Relaxed structures from a DFT study of interstitial H near the interface of amorphous HfO2 on amorphous InGa3Zn2O8

They can include metastable forms and reference structures, such as a clean host or a free molecule. Learned potentials proposed many of the starting structures, and made any amorphous part.

A periodic cell (Ga30HHf40In10O160Zn20, charge -1), relaxed in r2SCAN:
261
Lattice="11 0 0 0 11 0 0 0 25.96" pbc="T T T"
O 6.207 8.392 0.057
H 1.749 1.509 0.555
Ga 1.808 9.383 0.552
O 4.413 -0.001 0.667
Ga 0.919 4.412 0.707
In 9.386 2.312 0.8
O 4.515 5.711 0.765
O 10.468 5.752 0.945
O 0.436 8.167 0.877
O 3.432 8.456 0.902
Zn 4.841 1.904 1.002
O 7.719 9.822 1.434
O 7.238 5.825 1.677
In 9.838 9.781 1.718
Zn 7.233 0.708 1.845
Zn 7.128 7.888 1.763
O 1.932 5.524 1.868
O 1.064 10.483 1.897
Ga 1.625 1.365 2.145
Zn 5.728 4.597 2.073
Ga 4.524 9.762 2.068
O 6.269 2.661 2.152
O 0.802 3.155 2.3
Ga 0.539 6.809 2.271
O 9.122 7.652 2.341
O 9.344 0.86 2.377
O 3.385 2.071 2.371
O 8.993 3.68 2.468
Ga 8.955 5.569 2.525
In 3.506 6.804 2.483
Zn 2.874 3.848 2.894
O 5.254 8.083 2.876
O 5.818 0.013 3.074
O 1.723 7.914 3.155
O 3.359 10.181 3.449
O 4.387 4.99 3.493
Zn 7.61 2.941 3.571
O 10.649 5.79 3.579
Ga 1.506 9.71 3.69
Zn 4.178 0.958 3.821
Ga 0.311 4.102 3.887
O 10.351 9.655 3.915
O 1.222 0.841 4.034
O 8.21 5.998 4.293
In 10.127 0.825 4.392
In 9.133 7.909 4.452
Ga 6.847 10.587 4.524
O 2.007 4.284 4.671
Ga 5.478 7.87 4.723
O 7.162 8.819 4.733
O 8.103 0.928 4.943
O 3.478 6.971 4.901
O 10.341 2.981 4.981
O 6.697 3.501 5.135
Ga 3.562 5.145 5.247
O 3.734 1.901 5.376
Ga 7.236 5.171 5.559
O 1.653 9.415 5.583
O 5.885 6.4 5.726
O 5.948 0.229 5.999
In 1.915 1.195 6.037
Ga 2.786 8.12 6.137
Zn 5.103 2.905 6.193
O 9.795 7.896 6.425
O 4.627 8.715 6.36
O 10.831 0.342 6.518
Zn 0.025 9.351 6.657
Ga 7.524 1.146 6.755
Ga 10.494 3.405 6.765
O 4.147 4.538 6.892
Ga 4.795 10.406 7.135
O 1.071 2.624 7.329
O 7.959 5.21 7.286
O 10.573 5.151 7.274
Zn 5.701 7.238 7.422
O 3.072 10.993 7.425
O 9.123 2.335 7.536
O 6.354 2.326 7.589
Ga 9.149 6.634 7.604
O 2.076 7.471 7.71
O 8.354 10.776 7.791
Ga 9.975 0.648 8.193
O 7.448 7.676 8.21
Zn 0.961 5.91 8.255
O 5.812 10.418 8.649
In 7.731 3.615 8.678
O 0.42 9.842 8.65
Ga 4.243 4.672 8.816
O 4.586 6.668 8.898
Ga 7.485 9.44 8.858
Ga 2.23 10.336 8.928
Zn 1.802 2.67 9.026
Zn 5.501 1.544 9.192
O 3.8 2.873 9.167
O 10.235 6.916 9.19
Ga 2.885 7.402 9.456
O 6.047 4.628 9.615
O 2.396 5.483 9.591
O 3.495 9.183 9.615
O 1.979 0.787 9.982
O 9.945 1.025 10.029
Ga 10.748 8.713 10.01
O 7.218 2.053 10.081
O 8.976 9.342 10.131
In 6.351 6.653 10.21
O 8.897 4.17 10.437
O 6.462 8.835 10.489
O 1.36 7.854 10.597
Ga 9.59 5.881 10.659
Ga 4.913 9.908 10.692
O 4.873 0.733 10.804
O 1.155 3.162 10.759
Ga 8.345 0.937 11.014
Zn 0.518 0.468 11.152
In 3.335 2.015 11.226
O 8.187 6.869 11.175
Ga 1.86 4.825 11.417
Zn 7.228 3.474 11.546
O 3.56 4.053 11.682
O 0.001 5.349 11.682
Ga 7.987 8.809 11.694
O 5.096 6.714 11.88
O 0.105 9.624 11.854
In 10.286 3.159 12.021
O 7.729 10.681 12.208
O 4.578 9.415 12.415
O 8.357 2.111 12.499
Ga 4.745 5.091 12.536
Ga 1.151 8.058 12.495
O 10.98 1.304 12.817
O 2.123 6.338 12.822
O 2.805 0.945 12.925
O 6.236 4.129 12.968
Zn 5.716 8.079 13.224
O 1.285 3.731 13.333
O 10.603 7.433 13.404
O 7.623 8.238 13.381
Zn 10.371 10.424 13.465
Zn 3.48 10.237 13.648
O 9.704 4.221 13.792
Hf 0.247 5.54 13.871
Hf 7.409 0.807 14.092
Hf 1.562 1.95 14.115
O 2.124 8.636 14.052
O 4.294 5.257 14.375
Zn 8.926 7.462 14.567
O 5.721 2.023 14.697
Hf 3.174 6.936 14.725
O 8.924 10.687 14.736
Hf 5.726 4.016 15.046
O 4.908 7.957 14.98
O 0.531 10.818 15.047
O 8.457 2.145 15.328
O 6.128 10.617 15.277
O 1.646 5.683 15.37
O 3.026 2.463 15.493
O 3.299 10.591 15.534
O 7.31 5.073 15.566
O 10.053 5.977 15.6
O 0.384 2.217 15.755
Hf 9.117 4.106 15.799
Hf 9.932 0.865 16.116
Hf 4.601 1.001 16.126
Hf 1.55 9.471 16.149
O 7.924 7.9 16.171
Hf 6.136 8.871 16.464
O 2.668 7.679 16.613
O 10.968 8.13 16.705
O 5.389 3.925 17.019
O 10.938 4.147 17.045
Hf 0.667 6.231 17.094
Hf 1.814 3.022 17.156
O 10.077 10.394 17.502
O 5.934 1.195 17.624
O 5.441 7.185 17.557
O 8.417 4.282 17.69
Hf 6.818 5.634 17.809
Hf 9.105 8.499 17.763
O 9.481 1.841 17.884
O 3.478 1.884 17.884
O 4.904 9.716 17.937
O 7.461 9.696 17.939
O 2.115 10.12 17.872
O 2.153 4.86 18.033
O 1.013 1.829 18.542
Hf 3.628 8.101 18.467
O 8.197 6.849 18.69
Hf 5.259 2.84 18.816
Hf 10.039 3.65 18.894
O 10.709 5.789 18.9
O 1.599 7.553 19.021
Hf 9.993 0.417 19.267
Hf 2.655 0.504 19.308
Hf 6.372 10.933 19.271
O 6.034 4.782 19.407
O 10.066 8.456 19.574
O 3.795 6.492 19.709
O 6.9 2.099 19.8
O 4.609 0.933 19.979
Hf 1.721 5.656 19.95
O 3.227 9.457 20.083
O 8.793 4.516 20.21
O 0.716 10.812 20.157
O 8.317 10.804 20.174
O 0.672 3.93 20.339
O 4.167 3.452 20.436
O 9.816 2.09 20.46
Hf 9.409 6.475 20.462
Hf 0.865 8.808 20.59
O 2.352 1.649 21.039
O 6.101 9.721 20.962
Hf 4.681 5.326 21.206
Hf 7.586 3.27 21.293
O 0.337 6.797 21.301
O 8.024 7.647 21.352
Hf 0.535 2.245 21.508
O 2.603 5.592 21.764
Hf 4.316 9.028 21.867
Hf 8.109 9.606 21.875
Hf 4.136 2.012 22.01
O 6.566 4.874 21.985
O 10.204 9.46 22.013
O 5.258 7.157 22.075
O 2.243 8.427 22.121
O 9.048 5.578 22.444
O 6.15 2.124 22.456
O 4.119 10.941 22.479
O 4.17 3.974 22.913
O 0.587 0.776 23.005
O 8.59 2.803 22.975
Hf 7.226 6.615 22.972
Hf 1.586 6.769 23.111
O 0.375 3.316 23.175
O 8.568 10.802 23.533
O 7.235 8.624 23.555
Hf 9.678 4.345 23.927
Hf 10.594 10.257 23.915
O 3.135 1.718 23.976
O 4.217 8.905 24.023
O 0.427 8.293 24.107
Hf 7.024 2.072 24.326
O 0.184 5.778 24.279
O 3.075 6.306 24.427
O 5.994 0.227 24.493
O 5.812 5.907 24.508
Hf 3.922 10.886 24.525
Hf 1.117 1.942 24.669
Hf 4.025 4.406 24.814
O 8.525 6.347 24.753
O 1.948 10.427 25.031
Hf 7.425 9.91 25.205
O 8.157 3.664 25.275
Hf 4.616 7.406 25.326
O 10.615 0.779 25.419
O 5.421 2.967 25.355
Hf 10.242 7.242 25.372
O 9.415 9.201 25.483
O 10.762 3.364 25.628
O 2.297 3.727 25.567
Zn 7.199 5.283 25.795
O 7.837 1.051 25.948

A periodic cell (Ga30HHf40In10O160Zn20, charge -1), relaxed in r2SCAN:
261
Lattice="11 0 0 0 11 0 0 0 25.96" pbc="T T T"
O 6.261 8.417 0.084
Ga 1.829 9.333 0.54
H 1.554 1.54 0.599
O 4.561 0.019 0.694
Ga 0.89 4.403 0.73
In 9.339 2.321 0.831
O 4.504 5.722 0.751
O 0.492 8.088 0.836
O 3.469 8.459 0.917
Zn 4.54 2.038 0.971
O 10.386 5.725 0.967
O 7.741 9.988 1.494
Zn 6.721 0.724 1.565
O 7.215 5.838 1.682
In 9.864 9.841 1.732
O 1.904 5.557 1.831
Zn 7.152 7.955 1.799
O 1.131 10.369 1.915
O 6.1 2.651 2.138
Zn 5.692 4.619 2.054
Ga 4.489 9.741 2.104
Ga 1.248 1.331 2.162
O 10.094 0.972 2.281
O 3.18 1.988 2.348
Ga 0.516 6.801 2.266
O 9.105 7.716 2.309
O 0.78 3.26 2.358
O 8.864 3.63 2.477
Ga 8.921 5.53 2.51
In 3.48 6.788 2.497
Zn 2.815 3.77 2.95
O 5.261 8.058 2.87
O 5.726 0.013 3.101
O 1.691 7.874 3.195
Zn 7.464 2.877 3.549
O 4.33 4.953 3.478
O 3.366 10.085 3.529
O 10.596 5.815 3.584
Ga 1.51 9.677 3.717
Zn 4.031 0.936 3.786
O 10.307 9.669 3.942
Ga 0.301 4.162 3.951
O 1.239 0.787 4.089
O 8.174 6.008 4.264
In 10.147 0.83 4.442
In 9.127 7.906 4.434
Ga 6.842 10.595 4.466
O 1.988 4.324 4.726
Ga 5.476 7.874 4.719
O 7.157 8.829 4.708
O 8.088 0.971 4.834
O 3.495 6.978 4.9
O 10.345 2.994 5.004
O 6.657 3.505 5.139
Ga 3.571 5.154 5.256
O 3.718 1.901 5.369
Ga 7.23 5.168 5.544
O 1.631 9.388 5.612
O 5.882 6.399 5.723
O 5.983 0.221 5.98
In 1.917 1.185 6.069
Ga 2.792 8.115 6.145
Zn 5.081 2.896 6.199
O 9.778 7.883 6.417
O 4.632 8.714 6.367
O 10.823 0.335 6.54
Ga 7.526 1.154 6.713
Zn 0.003 9.336 6.669
Ga 10.492 3.403 6.787
O 4.146 4.539 6.901
Ga 4.815 10.411 7.114
O 10.571 5.147 7.292
O 7.959 5.2 7.27
O 1.058 2.609 7.355
Zn 5.695 7.232 7.42
O 3.089 10.987 7.431
O 9.106 2.327 7.52
O 6.35 2.315 7.579
Ga 9.143 6.627 7.604
O 2.091 7.453 7.718
O 8.349 10.774 7.758
Ga 9.958 0.647 8.198
O 7.444 7.667 8.213
Zn 0.965 5.909 8.263
O 5.815 10.416 8.641
In 7.718 3.611 8.668
O 0.43 9.831 8.655
Ga 4.244 4.668 8.823
Ga 7.484 9.44 8.844
O 4.59 6.662 8.905
Ga 2.239 10.326 8.93
Zn 1.807 2.667 9.041
Zn 5.507 1.526 9.184
O 3.805 2.866 9.172
O 10.233 6.917 9.19
Ga 2.89 7.393 9.466
O 6.049 4.623 9.623
O 2.399 5.474 9.602
O 3.498 9.174 9.627
O 1.986 0.778 9.986
O 9.942 1.025 10.028
Ga 10.747 8.709 10.01
O 7.217 2.05 10.076
O 8.973 9.348 10.118
In 6.356 6.653 10.209
O 8.895 4.168 10.428
O 6.462 8.834 10.485
O 1.359 7.846 10.601
Ga 9.591 5.877 10.656
Ga 4.914 9.9 10.698
O 4.883 0.724 10.805
O 1.153 3.155 10.769
Ga 8.341 0.937 11.015
Zn 0.518 0.466 11.149
In 3.347 2.006 11.228
O 8.192 6.87 11.173
Ga 1.861 4.817 11.426
Zn 7.225 3.477 11.539
O 3.562 4.044 11.689
O 10.998 5.343 11.684
Ga 7.988 8.81 11.687
O 5.101 6.709 11.881
O 0.1 9.62 11.851
In 10.282 3.157 12.023
O 7.731 10.681 12.209
O 4.583 9.411 12.422
O 8.355 2.113 12.496
Ga 4.748 5.087 12.536
Ga 1.15 8.054 12.496
O 10.981 1.301 12.816
O 2.123 6.333 12.825
O 2.809 0.942 12.929
O 6.238 4.124 12.97
Zn 5.722 8.072 13.226
O 1.286 3.731 13.338
O 10.605 7.43 13.407
O 7.627 8.239 13.375
Zn 10.369 10.422 13.463
Zn 3.482 10.233 13.65
O 9.704 4.218 13.795
Hf 0.246 5.537 13.874
Hf 7.409 0.804 14.092
Hf 1.564 1.948 14.114
O 2.126 8.633 14.051
O 4.295 5.254 14.376
Zn 8.928 7.463 14.563
O 5.721 2.021 14.699
Hf 3.174 6.933 14.725
O 8.924 10.684 14.735
Hf 5.725 4.013 15.048
O 4.91 7.952 14.981
O 0.53 10.812 15.046
O 8.459 2.143 15.329
O 6.128 10.615 15.278
O 1.646 5.681 15.374
O 3.029 2.461 15.493
O 3.3 10.588 15.536
O 7.308 5.07 15.57
O 10.052 5.975 15.602
O 0.388 2.211 15.757
Hf 9.116 4.104 15.801
Hf 9.932 0.862 16.114
Hf 4.6 0.999 16.127
Hf 1.551 9.468 16.148
O 7.923 7.9 16.165
Hf 6.136 8.867 16.464
O 2.671 7.678 16.613
O 10.97 8.127 16.703
O 5.388 3.923 17.023
O 10.938 4.144 17.045
Hf 0.669 6.23 17.096
Hf 1.815 3.021 17.155
O 10.075 10.391 17.501
O 5.933 1.196 17.626
O 5.442 7.182 17.561
O 8.418 4.277 17.693
Hf 6.817 5.628 17.812
Hf 9.104 8.496 17.758
O 9.481 1.838 17.884
O 3.476 1.882 17.884
O 4.903 9.713 17.939
O 7.459 9.691 17.939
O 2.113 10.119 17.872
O 2.152 4.857 18.035
O 1.01 1.835 18.545
Hf 3.629 8.096 18.469
O 8.199 6.844 18.685
Hf 5.256 2.838 18.821
Hf 10.042 3.645 18.894
O 10.712 5.781 18.903
O 1.6 7.547 19.02
Hf 9.992 0.413 19.266
Hf 2.653 0.503 19.306
Hf 6.367 10.931 19.267
O 6.037 4.775 19.414
O 10.07 8.447 19.563
O 3.793 6.485 19.71
O 6.896 2.096 19.805
O 4.605 0.932 19.98
Hf 1.721 5.652 19.954
O 3.227 9.453 20.086
O 0.717 10.811 20.149
O 8.794 4.513 20.209
O 8.312 10.801 20.167
O 0.671 3.928 20.349
O 4.161 3.456 20.44
O 9.812 2.085 20.464
Hf 9.413 6.471 20.458
Hf 0.864 8.808 20.587
O 2.351 1.651 21.036
O 6.099 9.719 20.961
Hf 4.676 5.329 21.213
Hf 7.584 3.274 21.291
O 0.337 6.799 21.302
O 8.02 7.64 21.344
Hf 0.531 2.238 21.51
O 2.599 5.603 21.773
Hf 4.317 9.03 21.87
Hf 8.107 9.595 21.859
Hf 4.121 2.02 22.017
O 6.562 4.876 21.991
O 10.203 9.454 21.977
O 5.256 7.163 22.069
O 2.242 8.438 22.133
O 9.053 5.573 22.442
O 6.133 2.145 22.457
O 4.13 10.947 22.49
O 4.152 3.985 22.921
O 0.617 0.751 22.984
O 8.57 2.807 22.985
Hf 7.23 6.613 22.967
Hf 1.578 6.78 23.117
O 0.355 3.297 23.186
O 8.584 10.772 23.52
O 7.236 8.624 23.556
Hf 9.668 4.345 23.938
Hf 10.594 10.252 23.888
O 3.133 1.711 23.99
O 4.253 8.916 24.033
O 0.407 8.295 24.099
Hf 6.982 2.127 24.331
O 0.185 5.773 24.298
O 3.078 6.35 24.438
O 6.032 0.248 24.484
O 5.814 5.929 24.504
Hf 3.957 10.895 24.531
Hf 1.098 1.925 24.674
O 8.519 6.353 24.739
Hf 3.984 4.448 24.817
O 2.012 10.432 25.072
Hf 7.463 9.919 25.19
O 10.594 0.745 25.347
O 8.123 3.695 25.27
Hf 4.656 7.426 25.341
O 5.359 2.983 25.364
Hf 10.231 7.239 25.384
O 9.42 9.202 25.519
O 10.736 3.346 25.644
O 2.284 3.717 25.584
Zn 7.195 5.323 25.804
O 7.83 1.103 25.953

A periodic cell (Ga30HHf40In10O160Zn20, net moment 1 μB), relaxed in r2SCAN:
261
Lattice="11 0 0 0 11 0 0 0 25.96" pbc="T T T"
O 6.246 8.367 0.027
H 0.293 0.38 0.329
Ga 0.937 4.429 0.649
Ga 1.844 9.396 0.551
O 4.416 10.998 0.639
O 4.53 5.719 0.762
In 9.379 2.445 0.885
O 10.542 5.781 0.89
O 0.415 8.248 0.907
O 3.444 8.456 0.889
Zn 4.888 1.877 0.979
O 7.714 9.828 1.4
O 7.23 5.844 1.709
O 1.04 10.705 1.703
Zn 7.279 0.716 1.83
Zn 7.099 7.905 1.782
In 9.801 9.738 1.769
O 1.946 5.482 1.857
Zn 5.756 4.579 2.096
Ga 4.508 9.775 2.062
O 6.281 2.636 2.153
O 0.716 3.039 2.205
O 3.312 2.062 2.25
Ga 0.548 6.8 2.256
O 9.345 0.867 2.393
Ga 1.608 1.351 2.41
O 9.104 7.652 2.379
O 8.969 3.723 2.537
In 3.525 6.79 2.501
Ga 8.903 5.605 2.627
Zn 2.912 3.862 2.824
O 5.233 8.109 2.891
O 5.792 0.011 3.044
O 1.739 7.937 3.092
O 3.265 10.259 3.354
O 4.397 4.974 3.481
O 10.659 5.763 3.539
Zn 7.608 2.862 3.635
Zn 4.196 0.984 3.798
Ga 0.284 4.057 3.842
Ga 1.493 9.665 3.784
O 10.431 9.645 3.879
O 1.202 0.772 4.137
O 8.229 6.023 4.368
In 10.093 0.801 4.463
In 9.141 7.938 4.509
Ga 6.811 10.608 4.519
O 1.998 4.208 4.574
Ga 5.501 7.883 4.738
O 7.173 8.844 4.71
O 8.053 0.973 4.928
O 3.413 6.913 4.894
O 10.336 2.962 4.976
O 6.654 3.523 5.127
Ga 3.525 5.093 5.238
O 3.712 1.944 5.315
Ga 7.215 5.17 5.593
O 1.661 9.345 5.626
O 5.863 6.401 5.726
O 5.909 0.232 5.99
In 1.933 1.241 6.109
Zn 5.084 2.904 6.204
Ga 2.787 8.043 6.18
O 4.613 8.696 6.344
O 10.835 0.341 6.546
O 9.798 7.925 6.463
Ga 7.493 1.141 6.775
Ga 10.471 3.426 6.766
Zn 0.062 9.341 6.75
O 4.102 4.521 6.893
Ga 4.782 10.38 7.144
O 1.065 2.683 7.342
O 7.938 5.214 7.31
O 10.558 5.178 7.254
O 3.072 0.002 7.443
Zn 5.695 7.222 7.437
O 9.11 2.343 7.535
O 6.331 2.329 7.593
Ga 9.142 6.637 7.623
O 2.054 7.455 7.752
O 8.345 10.78 7.788
Ga 9.956 0.666 8.212
O 7.442 7.676 8.214
Zn 0.94 5.891 8.29
O 5.814 10.416 8.642
In 7.716 3.616 8.693
O 0.427 9.848 8.689
Ga 4.223 4.663 8.83
O 4.573 6.655 8.903
Ga 7.481 9.438 8.864
Ga 2.237 10.34 8.957
Zn 1.773 2.678 9.055
Zn 5.489 1.528 9.194
O 3.783 2.861 9.171
O 10.23 6.913 9.211
Ga 2.878 7.394 9.486
O 6.03 4.617 9.642
O 2.385 5.472 9.616
O 3.502 9.177 9.619
O 1.976 0.793 10.007
Ga 10.741 8.712 10.032
O 9.934 1.04 10.05
O 7.204 2.049 10.084
O 8.968 9.349 10.139
In 6.346 6.648 10.214
O 8.886 4.169 10.458
O 6.452 8.832 10.496
O 1.359 7.86 10.618
Ga 9.578 5.883 10.677
Ga 4.906 9.896 10.71
O 4.881 0.719 10.815
O 1.133 3.16 10.787
Ga 8.325 0.931 11.017
Zn 0.507 0.482 11.173
In 3.351 2.01 11.225
O 8.176 6.872 11.193
Ga 1.853 4.822 11.433
Zn 7.209 3.475 11.546
O 3.554 4.047 11.692
O 10.994 5.355 11.697
Ga 7.976 8.808 11.7
O 5.087 6.716 11.883
O 0.1 9.636 11.861
In 10.268 3.153 12.017
O 7.713 10.682 12.219
O 4.557 9.403 12.428
O 8.342 2.108 12.507
Ga 4.743 5.09 12.528
Ga 1.151 8.073 12.506
O 2.119 6.353 12.832
O 2.831 0.969 12.948
O 10.991 1.319 12.857
O 6.231 4.13 12.982
Zn 5.71 8.073 13.223
O 1.302 3.761 13.351
O 10.602 7.449 13.416
O 7.611 8.25 13.393
Zn 10.352 10.419 13.465
Zn 3.474 10.247 13.655
O 9.711 4.217 13.796
Hf 0.244 5.553 13.867
Hf 7.413 0.822 14.081
Hf 1.592 1.988 14.111
O 2.124 8.648 14.066
O 4.283 5.262 14.369
Zn 8.93 7.485 14.557
O 5.733 2.029 14.704
Hf 3.174 6.942 14.715
O 8.902 10.685 14.742
Hf 5.698 4.018 15.044
O 4.911 7.961 14.989
O 0.486 10.758 15.056
O 8.484 2.156 15.323
O 6.112 10.625 15.278
O 1.647 5.696 15.365
O 3.071 2.506 15.504
O 3.277 10.618 15.544
O 7.285 5.084 15.571
O 10.047 5.986 15.601
O 0.467 2.142 15.799
Hf 9.09 4.127 15.775
Hf 9.938 0.856 16.101
Hf 4.608 1.002 16.122
Hf 1.553 9.469 16.145
O 7.927 7.896 16.173
Hf 6.148 8.883 16.441
O 2.678 7.682 16.613
O 10.971 8.128 16.715
O 5.394 3.944 17.031
O 10.94 4.13 17.015
Hf 0.663 6.228 17.071
Hf 1.834 3.011 17.167
O 10.072 10.397 17.506
O 5.952 1.212 17.623
O 5.449 7.204 17.563
O 8.415 4.289 17.688
Hf 6.821 5.651 17.794
Hf 9.113 8.502 17.753
O 9.502 1.844 17.874
O 3.485 1.871 17.893
O 4.911 9.738 17.926
O 7.468 9.703 17.932
O 2.101 10.118 17.892
O 2.158 4.855 18.025
Hf 3.654 8.107 18.44
O 1.024 1.848 18.613
O 8.21 6.856 18.688
Hf 5.281 2.852 18.803
Hf 10.032 3.663 18.858
O 10.724 5.79 18.885
O 1.624 7.551 19.01
Hf 6.391 10.942 19.245
Hf 10.011 0.426 19.252
Hf 2.673 0.498 19.307
O 6.037 4.802 19.404
O 10.091 8.462 19.569
O 3.817 6.504 19.701
O 6.92 2.117 19.798
Hf 1.75 5.659 19.925
O 4.634 0.938 19.986
O 3.243 9.459 20.081
O 8.809 4.535 20.203
O 0.719 10.826 20.189
O 8.336 10.81 20.167
O 0.678 3.95 20.329
O 4.176 3.453 20.424
Hf 9.434 6.489 20.438
O 9.792 2.11 20.451
Hf 0.913 8.8 20.539
O 6.124 9.722 20.953
O 2.383 1.623 21.067
Hf 4.722 5.327 21.171
Hf 7.644 3.26 21.285
O 0.371 6.805 21.283
O 8.039 7.659 21.339
Hf 0.56 2.257 21.413
O 2.637 5.58 21.744
Hf 8.099 9.609 21.849
Hf 4.338 9.026 21.852
Hf 4.198 2.01 21.97
O 6.604 4.872 21.971
O 10.232 9.425 22.014
O 5.284 7.158 22.067
O 2.269 8.432 22.112
O 9.07 5.605 22.43
O 6.206 2.12 22.462
O 4.17 10.943 22.477
O 4.218 3.971 22.905
Hf 7.237 6.621 22.948
O 0.511 0.839 23.017
O 8.643 2.825 23
O 0.456 3.369 23.102
Hf 1.628 6.757 23.074
O 7.244 8.64 23.538
O 8.625 10.798 23.514
Hf 10.628 10.197 23.818
O 3.155 1.734 23.944
Hf 9.678 4.396 23.919
O 4.231 8.907 24.021
O 0.492 8.296 24.106
Hf 7.072 2.1 24.34
O 0.218 5.791 24.258
O 3.099 6.282 24.42
O 6.042 0.247 24.52
Hf 1.198 2.088 24.5
O 5.831 5.896 24.502
Hf 3.96 10.879 24.509
O 8.565 6.374 24.741
Hf 4.086 4.411 24.794
O 1.981 10.464 25.031
Hf 7.463 9.911 25.181
O 8.175 3.725 25.293
Hf 4.632 7.404 25.331
O 5.454 2.968 25.35
Hf 10.285 7.263 25.36
O 9.477 9.253 25.447
O 10.819 0.846 25.569
O 10.773 3.37 25.563
O 2.334 3.645 25.583
Zn 7.224 5.35 25.815
O 7.957 1.088 25.923
